Relaxed structures from a DFT study of gaseous RuO2F; name: fluorodioxoruthenium

They can include metastable forms and fragments. An ion may have rearranged or come apart. Learned potentials proposed many of the starting structures.

The neutral form of RuO2F (1 F, 2 O and 1 Ru atoms, doublet), relaxed in ωB97X-D3(BJ):
4
pbc="F F F"
Ru -0.036 -0.031 0.071
O -1.599 -0.512 -0.039
O 0.884 -0.096 1.426
F 0.751 0.638 -1.458

The cation of RuO2F (1 F, 2 O and 1 Ru atoms, charge +1, triplet), relaxed in ωB97X-D3(BJ):
4
pbc="F F F"
Ru 0.025 -0.009 0.057
O -1.543 -0.488 -0.043
O 0.817 -0.153 1.453
F 0.7 0.649 -1.466

The anion of RuO2F (1 F, 2 O and 1 Ru atoms, charge -1, singlet), relaxed in ωB97X-D3(BJ):
4
pbc="F F F"
Ru -0.066 -0.077 0.133
O -1.661 -0.517 -0.112
O 1.018 -0.221 1.398
F 0.709 0.814 -1.419
